Relaxed structures from a DFT study of CF3COOH adsorbed on TiN(111), with a full layer of O in the places of the next N, and H on one O in three

They can include metastable forms and reference structures, such as a clean host or a free molecule. Learned potentials proposed many of the starting structures, and made any amorphous part.

A slab (C2F3H5N36O26Ti48), relaxed in r2SCAN+rVV10 with the first 48 atoms held:
120
Lattice="10.3475 0 0 -5.1737 8.9612 0 0 0 31" pbc="T T F"
O 1.725 0 5
O 6.898 0 5
O -0.862 1.494 5
O 4.311 1.494 5
O 1.725 2.987 5
O 6.898 2.987 5
O -0.862 4.481 5
O 4.311 4.481 5
O -3.449 5.974 5
O 1.725 5.974 5
O -0.862 7.468 5
O 4.311 7.468 5
Ti 3.449 0 5.95
Ti 8.623 0 5.95
Ti 0.862 1.494 5.95
Ti 6.036 1.494 5.95
Ti -1.725 2.987 5.95
Ti 3.449 2.987 5.95
Ti 0.862 4.481 5.95
Ti 6.036 4.481 5.95
Ti -1.725 5.974 5.95
Ti 3.449 5.974 5.95
Ti -4.311 7.468 5.95
Ti 0.862 7.468 5.95
N 0 0 7.17
N 5.174 0 7.17
N 2.587 1.494 7.17
N 7.761 1.494 7.17
N 0 2.987 7.17
N 5.174 2.987 7.17
N -2.587 4.481 7.17
N 2.587 4.481 7.17
N 0 5.974 7.17
N 5.174 5.974 7.17
N -2.587 7.468 7.17
N 2.587 7.468 7.17
Ti 1.725 0 8.389
Ti 6.898 0 8.389
Ti -0.862 1.494 8.389
Ti 4.311 1.494 8.389
Ti 1.725 2.987 8.389
Ti 6.898 2.987 8.389
Ti -0.862 4.481 8.389
Ti 4.311 4.481 8.389
Ti -3.449 5.974 8.389
Ti 1.725 5.974 8.389
Ti -0.862 7.468 8.389
Ti 4.311 7.468 8.389
N 0.861 1.498 9.616
N 6.035 1.497 9.617
N -1.721 2.989 9.617
N 3.453 2.986 9.617
N 0.86 4.477 9.614
N 6.033 4.476 9.613
N -1.726 5.979 9.616
N 3.446 5.977 9.614
N -4.308 7.469 9.615
N 0.867 7.469 9.617
N -1.724 8.958 9.614
N 3.447 8.958 9.613
Ti 0 0.003 10.835
Ti 5.174 0 10.844
Ti 2.585 1.491 10.842
Ti 7.765 1.49 10.842
Ti 2.587 4.48 10.837
Ti 7.758 4.482 10.839
Ti -0.001 5.973 10.838
Ti 5.173 5.974 10.833
Ti 0.001 2.987 10.857
Ti 5.175 2.988 10.855
Ti -2.589 7.471 10.855
Ti 2.59 7.47 10.859
N -0.858 1.502 12.07
N 4.315 1.501 12.074
N 1.713 2.989 12.069
N 6.885 2.986 12.071
N -0.856 4.47 12.07
N 4.318 4.469 12.068
N -3.44 5.976 12.06
N 1.727 5.984 12.068
N -0.872 7.468 12.076
N 4.298 7.469 12.06
N -3.44 8.955 12.066
N 1.725 8.951 12.071
Ti 8.643 0.063 13.249
Ti 0.899 1.433 13.244
Ti 3.484 5.91 13.247
Ti 5.975 7.456 13.206
Ti 3.489 0.068 13.271
Ti 6.077 1.428 13.26
Ti 3.37 2.984 13.256
Ti 8.543 2.989 13.252
Ti 0.906 4.551 13.26
Ti 6.072 4.554 13.259
Ti -1.684 5.91 13.258
Ti 0.795 7.468 13.272
O 2.579 1.487 14.272
O 7.762 1.494 14.267
O 2.587 4.479 14.263
O 7.756 4.478 14.263
O -0.003 5.967 14.266
O 5.172 5.976 14.269
O -0.004 8.96 14.269
O 5.165 8.957 14.316
O -0.001 2.988 14.386
O 5.172 2.992 14.388
O -2.596 7.46 14.378
O 2.595 7.467 14.365
H -0.002 3.005 15.349
H -2.703 7.434 15.339
H 2.768 7.411 15.331
H 5.165 3.029 15.352
H 5.403 8.465 15.728
O 5.778 7.851 16.47
O 3.7 6.996 16.73
C 4.905 6.943 16.814
F 4.91 4.59 17.102
F 6.846 5.558 17.051
C 5.577 5.702 17.444
F 5.56 5.799 18.78

A slab (C2F3H5N36O26Ti48), relaxed in r2SCAN+rVV10 with the first 48 atoms held:
120
Lattice="10.3475 0 0 -5.1737 8.9612 0 0 0 31" pbc="T T F"
O 1.725 0 5
O 6.898 0 5
O -0.862 1.494 5
O 4.311 1.494 5
O 1.725 2.987 5
O 6.898 2.987 5
O -0.862 4.481 5
O 4.311 4.481 5
O -3.449 5.974 5
O 1.725 5.974 5
O -0.862 7.468 5
O 4.311 7.468 5
Ti 3.449 0 5.95
Ti 8.623 0 5.95
Ti 0.862 1.494 5.95
Ti 6.036 1.494 5.95
Ti -1.725 2.987 5.95
Ti 3.449 2.987 5.95
Ti 0.862 4.481 5.95
Ti 6.036 4.481 5.95
Ti -1.725 5.974 5.95
Ti 3.449 5.974 5.95
Ti -4.311 7.468 5.95
Ti 0.862 7.468 5.95
N 0 0 7.17
N 5.174 0 7.17
N 2.587 1.494 7.17
N 7.761 1.494 7.17
N 0 2.987 7.17
N 5.174 2.987 7.17
N -2.587 4.481 7.17
N 2.587 4.481 7.17
N 0 5.974 7.17
N 5.174 5.974 7.17
N -2.587 7.468 7.17
N 2.587 7.468 7.17
Ti 1.725 0 8.389
Ti 6.898 0 8.389
Ti -0.862 1.494 8.389
Ti 4.311 1.494 8.389
Ti 1.725 2.987 8.389
Ti 6.898 2.987 8.389
Ti -0.862 4.481 8.389
Ti 4.311 4.481 8.389
Ti -3.449 5.974 8.389
Ti 1.725 5.974 8.389
Ti -0.862 7.468 8.389
Ti 4.311 7.468 8.389
N 0.862 1.498 9.614
N 6.035 1.498 9.617
N -1.72 2.988 9.616
N 3.453 2.988 9.616
N 0.86 4.479 9.614
N 6.034 4.476 9.615
N -1.725 5.978 9.617
N 3.446 5.978 9.617
N -4.307 7.466 9.613
N 0.866 7.469 9.617
N -1.726 8.958 9.613
N 3.447 8.957 9.613
Ti 5.169 0.002 10.842
Ti 2.589 1.494 10.835
Ti 7.761 1.491 10.838
Ti 2.586 4.478 10.843
Ti 7.76 4.479 10.838
Ti 0 5.975 10.845
Ti 5.174 5.974 10.837
Ti -5.172 8.959 10.833
Ti 0.004 2.988 10.857
Ti 5.172 2.988 10.857
Ti -2.586 7.471 10.856
Ti 2.588 7.47 10.855
N -0.866 1.502 12.059
N 4.316 1.505 12.069
N 1.716 2.994 12.066
N 6.887 2.987 12.072
N -0.855 4.471 12.075
N 4.318 4.471 12.07
N -3.442 5.982 12.068
N 1.728 5.981 12.075
N -0.872 7.463 12.069
N 4.298 7.468 12.068
N -3.442 8.949 12.06
N 1.731 8.949 12.072
Ti 3.494 0.053 13.236
Ti 0.884 1.441 13.207
Ti 3.375 2.99 13.249
Ti 5.959 7.467 13.246
Ti 8.669 0.07 13.261
Ti 6.079 1.426 13.254
Ti 8.552 2.992 13.265
Ti 0.898 4.545 13.278
Ti 6.074 4.553 13.258
Ti -1.688 5.91 13.263
Ti 3.485 5.905 13.256
Ti 0.784 7.472 13.261
O 5.168 0.003 14.269
O 2.579 1.491 14.317
O 7.762 1.488 14.265
O 2.586 4.476 14.271
O 7.754 4.476 14.266
O 0 5.974 14.268
O 5.172 5.973 14.264
O -5.168 8.957 14.268
O 0.001 2.978 14.361
O 5.175 2.986 14.387
O -2.594 7.469 14.38
O 2.591 7.47 14.387
H 0.048 2.787 15.324
H 5.19 2.994 15.35
H -2.656 7.538 15.343
H 2.621 7.49 15.351
H 2.265 1.01 15.716
O 1.929 0.379 16.462
O 0.16 1.763 16.728
C 0.717 0.694 16.828
F 3.867 8.465 17.136
F 5.687 7.292 17.174
C 5.157 8.473 17.502
F 5.208 8.602 18.834

A slab (C2F3H5N36O26Ti48), relaxed in r2SCAN+rVV10 with the first 48 atoms held:
120
Lattice="10.3475 0 0 -5.1737 8.9612 0 0 0 31" pbc="T T F"
O 1.725 0 5
O 6.898 0 5
O -0.862 1.494 5
O 4.311 1.494 5
O 1.725 2.987 5
O 6.898 2.987 5
O -0.862 4.481 5
O 4.311 4.481 5
O -3.449 5.974 5
O 1.725 5.974 5
O -0.862 7.468 5
O 4.311 7.468 5
Ti 3.449 0 5.95
Ti 8.623 0 5.95
Ti 0.862 1.494 5.95
Ti 6.036 1.494 5.95
Ti -1.725 2.987 5.95
Ti 3.449 2.987 5.95
Ti 0.862 4.481 5.95
Ti 6.036 4.481 5.95
Ti -1.725 5.974 5.95
Ti 3.449 5.974 5.95
Ti -4.311 7.468 5.95
Ti 0.862 7.468 5.95
N 0 0 7.17
N 5.174 0 7.17
N 2.587 1.494 7.17
N 7.761 1.494 7.17
N 0 2.987 7.17
N 5.174 2.987 7.17
N -2.587 4.481 7.17
N 2.587 4.481 7.17
N 0 5.974 7.17
N 5.174 5.974 7.17
N -2.587 7.468 7.17
N 2.587 7.468 7.17
Ti 1.725 0 8.389
Ti 6.898 0 8.389
Ti -0.862 1.494 8.389
Ti 4.311 1.494 8.389
Ti 1.725 2.987 8.389
Ti 6.898 2.987 8.389
Ti -0.862 4.481 8.389
Ti 4.311 4.481 8.389
Ti -3.449 5.974 8.389
Ti 1.725 5.974 8.389
Ti -0.862 7.468 8.389
Ti 4.311 7.468 8.389
N 0.86 1.497 9.616
N 6.036 1.499 9.614
N -1.72 2.988 9.616
N 3.453 2.988 9.615
N 0.86 4.478 9.615
N 6.034 4.478 9.615
N -1.727 5.978 9.615
N 3.447 5.977 9.617
N -4.309 7.467 9.616
N 0.867 7.468 9.615
N -1.727 8.958 9.612
N 3.449 8.957 9.615
Ti 0.003 0 10.844
Ti 5.174 0.001 10.832
Ti 2.584 1.494 10.834
Ti 7.76 1.493 10.837
Ti -2.586 4.48 10.838
Ti 2.587 4.474 10.842
Ti -0.001 5.975 10.839
Ti 5.171 5.973 10.843
Ti 0.004 2.986 10.858
Ti 5.175 2.989 10.855
Ti -2.586 7.473 10.858
Ti 2.588 7.468 10.854
N -0.859 1.501 12.069
N 4.317 1.503 12.059
N 1.71 2.986 12.071
N 6.885 2.989 12.069
N -0.857 4.471 12.072
N 4.32 4.473 12.069
N -3.445 5.982 12.074
N 1.731 5.982 12.07
N -0.87 7.46 12.059
N 4.301 7.467 12.076
N 1.732 8.949 12.068
N -3.45 8.951 12.066
Ti 3.483 0.042 13.211
Ti 0.899 1.427 13.248
Ti 6.076 1.428 13.247
Ti 3.381 2.999 13.232
Ti 8.667 0.067 13.264
Ti 8.544 2.986 13.25
Ti 6.075 4.546 13.27
Ti 0.901 4.553 13.261
Ti -1.691 5.911 13.264
Ti 3.486 5.905 13.26
Ti 0.779 7.474 13.253
Ti 5.964 7.467 13.271
O 5.169 0.005 14.267
O 2.59 1.485 14.317
O 7.757 1.49 14.264
O 2.583 4.472 14.269
O 7.762 4.474 14.265
O -0.001 5.975 14.265
O 5.169 5.97 14.269
O 5.173 8.96 14.272
O -0.005 2.985 14.386
O 5.172 2.977 14.379
O -2.583 7.47 14.362
O 2.578 7.467 14.387
H 5.138 2.885 15.342
H -0.028 2.989 15.349
H -2.444 7.603 15.325
H 2.538 7.477 15.35
H 3.164 1.449 15.716
O 3.881 1.473 16.461
O -1.605 8.21 16.728
C 4.215 0.266 16.828
F 1.09 8.078 17.129
F 6.359 1.28 17.184
C 5.605 0.225 17.504
F 5.467 0.192 18.835

A slab (C2F3H5N36O26Ti48), relaxed in r2SCAN+rVV10 with the first 48 atoms held:
120
Lattice="10.3475 0 0 -5.1737 8.9612 0 0 0 31" pbc="T T F"
O 1.725 0 5
O 6.898 0 5
O -0.862 1.494 5
O 4.311 1.494 5
O 1.725 2.987 5
O 6.898 2.987 5
O -0.862 4.481 5
O 4.311 4.481 5
O -3.449 5.974 5
O 1.725 5.974 5
O -0.862 7.468 5
O 4.311 7.468 5
Ti 3.449 0 5.95
Ti 8.623 0 5.95
Ti 0.862 1.494 5.95
Ti 6.036 1.494 5.95
Ti -1.725 2.987 5.95
Ti 3.449 2.987 5.95
Ti 0.862 4.481 5.95
Ti 6.036 4.481 5.95
Ti -1.725 5.974 5.95
Ti 3.449 5.974 5.95
Ti -4.311 7.468 5.95
Ti 0.862 7.468 5.95
N 0 0 7.17
N 5.174 0 7.17
N 2.587 1.494 7.17
N 7.761 1.494 7.17
N 0 2.987 7.17
N 5.174 2.987 7.17
N -2.587 4.481 7.17
N 2.587 4.481 7.17
N 0 5.974 7.17
N 5.174 5.974 7.17
N -2.587 7.468 7.17
N 2.587 7.468 7.17
Ti 1.725 0 8.389
Ti 6.898 0 8.389
Ti -0.862 1.494 8.389
Ti 4.311 1.494 8.389
Ti 1.725 2.987 8.389
Ti 6.898 2.987 8.389
Ti -0.862 4.481 8.389
Ti 4.311 4.481 8.389
Ti -3.449 5.974 8.389
Ti 1.725 5.974 8.389
Ti -0.862 7.468 8.389
Ti 4.311 7.468 8.389
N 0.861 1.498 9.616
N 6.035 1.497 9.617
N -1.721 2.989 9.617
N 3.453 2.987 9.618
N 0.859 4.477 9.615
N 6.034 4.477 9.613
N -1.726 5.978 9.616
N 3.445 5.977 9.614
N -4.307 7.469 9.614
N 0.865 7.469 9.617
N -1.725 8.959 9.614
N 3.447 8.958 9.613
Ti -0.001 0.002 10.834
Ti 5.174 0.001 10.845
Ti 2.584 1.492 10.843
Ti 7.764 1.491 10.842
Ti 2.586 4.481 10.839
Ti 7.759 4.48 10.839
Ti -0.002 5.973 10.839
Ti 5.17 5.974 10.833
Ti 0.002 2.986 10.858
Ti 5.176 2.99 10.855
Ti -2.587 7.471 10.856
Ti 2.588 7.47 10.856
N -0.856 1.503 12.069
N 4.315 1.5 12.075
N 1.712 2.988 12.071
N 6.884 2.987 12.072
N -0.858 4.472 12.073
N 4.318 4.469 12.07
N -3.439 5.974 12.059
N 1.729 5.984 12.07
N -0.875 7.469 12.076
N 4.296 7.467 12.061
N -3.439 8.957 12.065
N 1.726 8.95 12.069
Ti 8.646 0.066 13.235
Ti 0.902 1.431 13.248
Ti 5.982 7.458 13.206
Ti 3.487 0.063 13.279
Ti 6.079 1.427 13.259
Ti 3.37 2.984 13.255
Ti 8.543 2.99 13.254
Ti 0.904 4.55 13.259
Ti 6.074 4.557 13.263
Ti -1.685 5.916 13.268
Ti 3.49 5.907 13.253
Ti 0.788 7.468 13.262
O 5.174 0 14.269
O 2.582 1.49 14.273
O 7.765 1.49 14.268
O 2.586 4.479 14.266
O 7.755 4.479 14.267
O 0 5.967 14.267
O 5.173 5.981 14.265
O 5.174 8.949 14.315
O -0.001 2.986 14.388
O 5.172 2.99 14.389
O -2.598 7.465 14.362
O 2.593 7.465 14.384
H -2.802 7.425 15.325
H 2.659 7.459 15.348
H -0.003 3.002 15.351
H 5.16 2.999 15.352
H 4.922 8.436 15.689
O 4.569 7.907 16.51
O -3.68 7.101 16.772
C 5.478 7.109 16.994
F 4.137 5.181 17.194
C 4.844 6.059 17.934
F 5.772 5.386 18.603
F 4.008 6.625 18.81

A slab (C2F3H5N36O26Ti48), relaxed in r2SCAN+rVV10 with the first 48 atoms held:
120
Lattice="10.3475 0 0 -5.1737 8.9612 0 0 0 31" pbc="T T F"
O 1.725 0 5
O 6.898 0 5
O -0.862 1.494 5
O 4.311 1.494 5
O 1.725 2.987 5
O 6.898 2.987 5
O -0.862 4.481 5
O 4.311 4.481 5
O -3.449 5.974 5
O 1.725 5.974 5
O -0.862 7.468 5
O 4.311 7.468 5
Ti 3.449 0 5.95
Ti 8.623 0 5.95
Ti 0.862 1.494 5.95
Ti 6.036 1.494 5.95
Ti -1.725 2.987 5.95
Ti 3.449 2.987 5.95
Ti 0.862 4.481 5.95
Ti 6.036 4.481 5.95
Ti -1.725 5.974 5.95
Ti 3.449 5.974 5.95
Ti -4.311 7.468 5.95
Ti 0.862 7.468 5.95
N 0 0 7.17
N 5.174 0 7.17
N 2.587 1.494 7.17
N 7.761 1.494 7.17
N 0 2.987 7.17
N 5.174 2.987 7.17
N -2.587 4.481 7.17
N 2.587 4.481 7.17
N 0 5.974 7.17
N 5.174 5.974 7.17
N -2.587 7.468 7.17
N 2.587 7.468 7.17
Ti 1.725 0 8.389
Ti 6.898 0 8.389
Ti -0.862 1.494 8.389
Ti 4.311 1.494 8.389
Ti 1.725 2.987 8.389
Ti 6.898 2.987 8.389
Ti -0.862 4.481 8.389
Ti 4.311 4.481 8.389
Ti -3.449 5.974 8.389
Ti 1.725 5.974 8.389
Ti -0.862 7.468 8.389
Ti 4.311 7.468 8.389
N 0.86 1.497 9.615
N 6.034 1.498 9.616
N -1.721 2.989 9.615
N 3.453 2.987 9.616
N 0.86 4.477 9.614
N 6.033 4.478 9.615
N -1.726 5.978 9.616
N 3.447 5.977 9.616
N -4.307 7.468 9.615
N 0.867 7.468 9.616
N -1.725 8.957 9.614
N 3.447 8.958 9.613
Ti 2.584 1.491 10.838
Ti 7.761 1.492 10.838
Ti 2.586 4.478 10.84
Ti 7.76 4.479 10.839
Ti -0.001 5.973 10.838
Ti 5.172 5.977 10.841
Ti 0.001 8.96 10.84
Ti 5.174 8.958 10.835
Ti 0.001 2.989 10.855
Ti 5.174 2.99 10.854
Ti -2.587 7.47 10.857
Ti 2.591 7.472 10.858
N -0.861 1.502 12.063
N 4.316 1.502 12.07
N 1.715 2.994 12.065
N 6.886 2.987 12.072
N -0.855 4.469 12.072
N 4.318 4.469 12.071
N -3.444 5.981 12.069
N 1.728 5.981 12.071
N -0.876 7.468 12.071
N 4.3 7.467 12.069
N -3.442 8.948 12.068
N 1.726 8.95 12.067
Ti 8.649 0.063 13.237
Ti 0.908 1.446 13.221
Ti 5.961 7.464 13.246
Ti 3.489 0.071 13.263
Ti 6.083 1.425 13.255
Ti 3.369 2.985 13.256
Ti 8.546 2.989 13.26
Ti 0.899 4.547 13.271
Ti 6.074 4.553 13.262
Ti -1.685 5.908 13.253
Ti 3.489 5.906 13.254
Ti 0.783 7.468 13.254
O 10.344 0.004 14.306
O 2.581 1.487 14.266
O 7.767 1.488 14.269
O 2.586 4.477 14.267
O 7.757 4.478 14.266
O -0.002 5.973 14.267
O 5.171 5.973 14.268
O -0.002 8.959 14.267
O -0.001 2.98 14.379
O 5.172 2.984 14.386
O -2.589 7.465 14.381
O 2.583 7.465 14.378
H -0.006 2.882 15.344
H 5.169 2.981 15.35
H -2.617 7.452 15.345
H 2.604 7.461 15.342
H -0.056 0.577 15.739
O -0.08 1.195 16.548
F 4.066 7.546 16.948
F -4.106 7.596 16.954
C 5.142 8.006 17.631
C -0.067 0.593 17.724
O -0.081 1.148 18.781
F 5.152 7.439 18.818

A slab (C2F3H5N36O26Ti48), relaxed in rev-vdW-DF2 with the first 48 atoms held:
120
Lattice="10.362 0 0 -5.181 8.9737 0 0 0 31.0434" pbc="T T F"
O 1.727 0 5.007
O 6.908 0 5.007
O -0.863 1.496 5.007
O 4.317 1.496 5.007
O 1.727 2.991 5.007
O 6.908 2.991 5.007
O -0.863 4.487 5.007
O 4.317 4.487 5.007
O -3.454 5.982 5.007
O 1.727 5.982 5.007
O -0.863 7.479 5.007
O 4.317 7.479 5.007
Ti 3.454 0 5.958
Ti 8.635 0 5.958
Ti 0.863 1.496 5.958
Ti 6.045 1.496 5.958
Ti -1.727 2.991 5.958
Ti 3.454 2.991 5.958
Ti 0.863 4.487 5.958
Ti 6.045 4.487 5.958
Ti -1.727 5.982 5.958
Ti 3.454 5.982 5.958
Ti -4.317 7.479 5.958
Ti 0.863 7.479 5.958
N 0 0 7.18
N 5.181 0 7.18
N 2.591 1.496 7.18
N 7.772 1.496 7.18
N 0 2.991 7.18
N 5.181 2.991 7.18
N -2.591 4.487 7.18
N 2.591 4.487 7.18
N 0 5.982 7.18
N 5.181 5.982 7.18
N -2.591 7.479 7.18
N 2.591 7.479 7.18
Ti 1.727 0 8.401
Ti 6.908 0 8.401
Ti -0.863 1.496 8.401
Ti 4.317 1.496 8.401
Ti 1.727 2.991 8.401
Ti 6.908 2.991 8.401
Ti -0.863 4.487 8.401
Ti 4.317 4.487 8.401
Ti -3.454 5.982 8.401
Ti 1.727 5.982 8.401
Ti -0.863 7.479 8.401
Ti 4.317 7.479 8.401
N 0.862 1.501 9.629
N 6.044 1.499 9.631
N -1.723 2.993 9.63
N 3.458 2.991 9.63
N 0.861 4.484 9.628
N 6.042 4.482 9.626
N -1.728 5.987 9.629
N 3.451 5.986 9.627
N -4.313 7.48 9.628
N 0.867 7.479 9.63
N -1.727 8.971 9.628
N 3.452 8.971 9.626
Ti 0 0.003 10.85
Ti 5.181 5.983 10.847
Ti 5.181 0 10.859
Ti 2.589 1.494 10.857
Ti 7.776 1.493 10.857
Ti 0.001 2.992 10.872
Ti 5.182 2.992 10.869
Ti 2.59 4.486 10.851
Ti 7.77 4.488 10.854
Ti -0.001 5.983 10.853
Ti -2.592 7.482 10.87
Ti 2.592 7.481 10.872
N -0.859 1.505 12.085
N 4.321 1.504 12.088
N 1.715 2.993 12.084
N 6.894 2.991 12.086
N -0.857 4.477 12.086
N 4.324 4.475 12.082
N -3.444 5.985 12.073
N 1.73 5.993 12.082
N -0.872 7.479 12.091
N 4.304 7.479 12.073
N -3.445 8.968 12.08
N 1.728 8.963 12.085
Ti 5.983 7.465 13.221
Ti 3.493 0.068 13.286
Ti 8.654 0.061 13.265
Ti 0.9 1.435 13.261
Ti 6.086 1.431 13.277
Ti 3.374 2.988 13.274
Ti 8.556 2.993 13.27
Ti 0.907 4.557 13.277
Ti 6.08 4.561 13.275
Ti -1.687 5.919 13.276
Ti 3.488 5.921 13.262
Ti 0.798 7.479 13.291
O 5.177 0 14.296
O 2.583 1.49 14.298
O 7.773 1.495 14.294
O 2.591 4.486 14.288
O 7.766 4.486 14.292
O -0.002 5.976 14.293
O 5.179 5.987 14.291
O 5.173 8.966 14.343
O -0.001 2.992 14.411
O 5.179 2.997 14.413
O -2.602 7.472 14.403
O 2.601 7.477 14.39
H 0 3.01 15.385
H 5.173 3.025 15.388
H 2.783 7.426 15.369
H -2.7 7.456 15.376
H 5.387 8.481 15.748
O 5.755 7.892 16.536
O 3.662 7.033 16.794
C 4.872 7.008 16.934
F 4.931 4.663 17.356
F 6.844 5.71 17.457
C 5.525 5.826 17.707
F 5.358 5.997 19.036

A slab (C2F3H5N36O26Ti48), relaxed in vdW-DF2 with the first 48 atoms held:
120
Lattice="10.6041 0 0 -5.3021 9.1834 0 0 0 31.7688" pbc="T T F"
O 1.768 0 5.124
O 7.069 0 5.124
O -0.883 1.531 5.124
O 4.418 1.531 5.124
O 1.768 3.061 5.124
O 7.069 3.061 5.124
O -0.883 4.592 5.124
O 4.418 4.592 5.124
O -3.535 6.122 5.124
O 1.768 6.122 5.124
O -0.883 7.653 5.124
O 4.418 7.653 5.124
Ti 3.534 0 6.098
Ti 8.837 0 6.098
Ti 0.883 1.531 6.098
Ti 6.186 1.531 6.098
Ti -1.768 3.061 6.098
Ti 3.534 3.061 6.098
Ti 0.883 4.592 6.098
Ti 6.186 4.592 6.098
Ti -1.768 6.122 6.098
Ti 3.534 6.122 6.098
Ti -4.418 7.653 6.098
Ti 0.883 7.653 6.098
N 0 0 7.348
N 5.302 0 7.348
N 2.651 1.531 7.348
N 7.953 1.531 7.348
N 0 3.061 7.348
N 5.302 3.061 7.348
N -2.651 4.592 7.348
N 2.651 4.592 7.348
N 0 6.122 7.348
N 5.302 6.122 7.348
N -2.651 7.653 7.348
N 2.651 7.653 7.348
Ti 1.768 0 8.597
Ti 7.069 0 8.597
Ti -0.883 1.531 8.597
Ti 4.418 1.531 8.597
Ti 1.768 3.061 8.597
Ti 7.069 3.061 8.597
Ti -0.883 4.592 8.597
Ti 4.418 4.592 8.597
Ti -3.535 6.122 8.597
Ti 1.768 6.122 8.597
Ti -0.883 7.653 8.597
Ti 4.418 7.653 8.597
N 6.183 4.587 9.85
N 3.532 9.18 9.85
N 0.882 1.536 9.853
N 6.185 1.535 9.854
N -1.763 3.063 9.853
N 3.539 3.06 9.854
N 0.881 4.588 9.851
N -1.769 6.128 9.852
N 3.531 6.126 9.85
N -4.414 7.655 9.851
N 0.888 7.654 9.853
N -1.768 9.18 9.851
Ti -0.001 0.002 11.095
Ti 5.302 0 11.103
Ti 2.648 1.528 11.103
Ti 7.957 1.528 11.102
Ti 0.002 3.063 11.131
Ti 5.304 3.063 11.129
Ti 2.651 4.591 11.096
Ti 7.951 4.593 11.098
Ti -0.001 6.122 11.097
Ti 5.3 6.123 11.092
Ti -2.652 7.658 11.129
Ti 2.654 7.656 11.133
N -0.879 1.538 12.367
N 4.422 1.538 12.37
N 1.757 3.062 12.366
N 7.057 3.061 12.367
N -0.878 4.582 12.366
N 4.424 4.581 12.364
N -3.527 6.125 12.356
N 1.77 6.13 12.363
N -0.893 7.654 12.37
N 4.406 7.655 12.357
N -3.527 9.178 12.363
N 1.769 9.175 12.368
Ti 6.11 7.646 13.534
Ti 3.582 0.08 13.599
Ti 8.87 0.076 13.583
Ti 0.924 1.454 13.576
Ti 6.234 1.456 13.59
Ti 3.442 3.058 13.586
Ti 8.744 3.065 13.582
Ti 0.934 4.673 13.588
Ti 6.229 4.677 13.588
Ti -1.718 6.048 13.586
Ti 3.577 6.047 13.575
Ti 0.802 7.655 13.596
O 5.299 -0.001 14.606
O 2.645 1.524 14.608
O 7.956 1.531 14.605
O 2.651 4.591 14.598
O 7.948 4.593 14.601
O -0.002 6.116 14.602
O 5.3 6.124 14.602
O 5.295 9.178 14.647
O -0.001 3.064 14.725
O 5.3 3.068 14.727
O -2.656 7.646 14.715
O 2.655 7.65 14.707
H -0.002 3.08 15.695
H 5.295 3.1 15.699
H -2.728 7.622 15.685
H 2.762 7.606 15.68
H 5.543 8.648 16.283
O 5.94 8.006 16.952
O 3.83 7.152 17.212
C 5.038 7.087 17.311
F 5.061 4.698 17.599
F 7.028 5.702 17.61
C 5.719 5.842 17.966
F 5.656 5.943 19.329
